Relaxed crystal structures

Lu2Hf4O11 (Cm), relaxed in r2SCAN:
{"group": "Cm", "cell": {"a": 6.29, "b": 10.81, "c": 6.263, "beta": 109.23}, "sites": [["Lu", "4b", 0, 0.1631, 0.5], ["Hf", "2a", 0.9657, 0, 0.999], ["Hf", "2a", 0.4995, 0, 0.5314], ["Hf", "4b", 0.5117, 0.1866, 1.0023], ["O", "2a", 0.1561, 0, 0.3577], ["O", "2a", 0.5902, 0, 0.8971], ["O", "2a", 0.8621, 0, 0.6467], ["O", "4b", 0.5785, 0.1404, 0.3404], ["O", "4b", 0.1625, 0.1443, 0.9323], ["O", "4b", 0.8802, 0.3189, 0.6458], ["O", "4b", 0.3648, 0.3366, 0.118]]}

Lu2Hf4O11 (Cm), relaxed in r2SCAN:
{"group": "Cm", "cell": {"a": 6.18, "b": 11.219, "c": 6.268, "beta": 111.88}, "sites": [["Hf", "4b", 0, 0.1515, 0.5], ["Lu", "2a", 1.0004, 0, 1.0076], ["Lu", "2a", 0.5169, 0, 0.5177], ["Hf", "4b", 0.5445, 0.186, 0.9879], ["O", "2a", 0.1423, 0, 0.3877], ["O", "2a", 0.6099, 0, 0.8965], ["O", "2a", 0.9024, 0, 0.6377], ["O", "4b", 0.631, 0.1322, 0.3231], ["O", "4b", 0.1799, 0.1541, 0.891], ["O", "4b", 0.8888, 0.3082, 0.6084], ["O", "4b", 0.4168, 0.3258, 0.1306]]}

Lu2Hf4O11 (C2/m), relaxed in r2SCAN:
{"group": "C2/m", "cell": {"a": 6.262, "b": 10.811, "c": 12.619, "beta": 109.39}, "sites": [["Lu", "4g", 0, 0.3324, 0], ["Lu", "4h", 0, 0.3381, 0.5], ["Hf", "2a", 0, 0, 0], ["Hf", "2c", 0, 0, 0.5], ["Hf", "4i", 0.542, 0, 0.2537], ["Hf", "8j", 0.9834, 0.1866, 0.2559], ["O", "4i", 0.3545, 0, 0.0792], ["O", "8j", 0.9012, 0.1501, 0.0787], ["O", "8j", 0.1308, 0.3324, 0.1956], ["O", "4i", 0.9028, 0, 0.293], ["O", "8j", 0.3406, 0.1428, 0.2928], ["O", "4i", 0.6524, 0, 0.432], ["O", "8j", 0.6014, 0.3292, 0.4283]]}

Lu2Hf4O11 (Cm), relaxed in r2SCAN:
{"group": "Cm", "cell": {"a": 6.238, "b": 10.795, "c": 12.18, "beta": 99.69}, "sites": [["Lu", "4b", 0, 0.1625, 0], ["Lu", "4b", -0.0011, 0.3319, 0.5101], ["Hf", "2a", 0.0015, 0, 0.5101], ["Hf", "2a", 0.2782, 0, 0.2573], ["Hf", "2a", 0.5146, 0, 0.0312], ["Hf", "2a", 0.6989, 0, 0.7609], ["Hf", "4b", 0.2277, 0.3101, 0.2559], ["Hf", "4b", 0.2671, 0.1838, 0.7637], ["O", "2a", 0.2099, 0, 0.0786], ["O", "2a", 0.2754, 0, 0.4314], ["O", "2a", 0.3598, 0, 0.7706], ["O", "2a", 0.6024, 0, 0.209], ["O", "2a", 0.7257, 0, 0.5902], ["O", "2a", 0.7596, 0, 0.9383], ["O", "4b", 0.0446, 0.1413, 0.2246], ["O", "4b", 0.0635, 0.3295, 0.7042], ["O", "4b", 0.1748, 0.1543, 0.5839], ["O", "4b", 0.1811, 0.3228, 0.0832], ["O", "4b", 0.3205, 0.3518, 0.4292], ["O", "4b", 0.3375, 0.161, 0.9353], ["O", "4b", 0.435, 0.1652, 0.3143], ["O", "4b", 0.4476, 0.3567, 0.8064]]}

Lu4Ta2O11 (Cm), relaxed in r2SCAN:
{"group": "Cm", "cell": {"a": 6.457, "b": 10.564, "c": 6.338, "beta": 108.94}, "sites": [["Lu", "4b", 0, 0.1659, 0.5], ["Ta", "2a", 0.9509, 0, 0.9762], ["Ta", "2a", 0.4805, 0, 0.5165], ["Lu", "4b", 0.4993, 0.1839, 0.0012], ["O", "2a", 0.1705, 0, 0.3559], ["O", "2a", 0.5992, 0, 0.852], ["O", "2a", 0.8599, 0, 0.6427], ["O", "4b", 0.5589, 0.1345, 0.3553], ["O", "4b", 0.1482, 0.1334, 0.9385], ["O", "4b", 0.855, 0.3158, 0.6361], ["O", "4b", 0.3588, 0.3522, 0.1305]]}

Lu3TaO7 (C2221), relaxed in r2SCAN:
{"group": "C222_1", "cell": {"a": 10.326, "b": 7.437, "c": 7.306}, "sites": [["Lu", "4b", 0, 0.4607, 0.25], ["Lu", "8c", 0.2325, 0.232, -0.0094], ["Ta", "4b", 0, -0.0028, 0.25], ["O", "8c", 0.1237, 0.2075, 0.275], ["O", "8c", 0.1302, 0.8206, 0.2976], ["O", "4a", 0.1291, 0.5, 0], ["O", "4a", 0.1404, 0.5, 0.5], ["O", "4a", 0.0727, 0, 0]]}
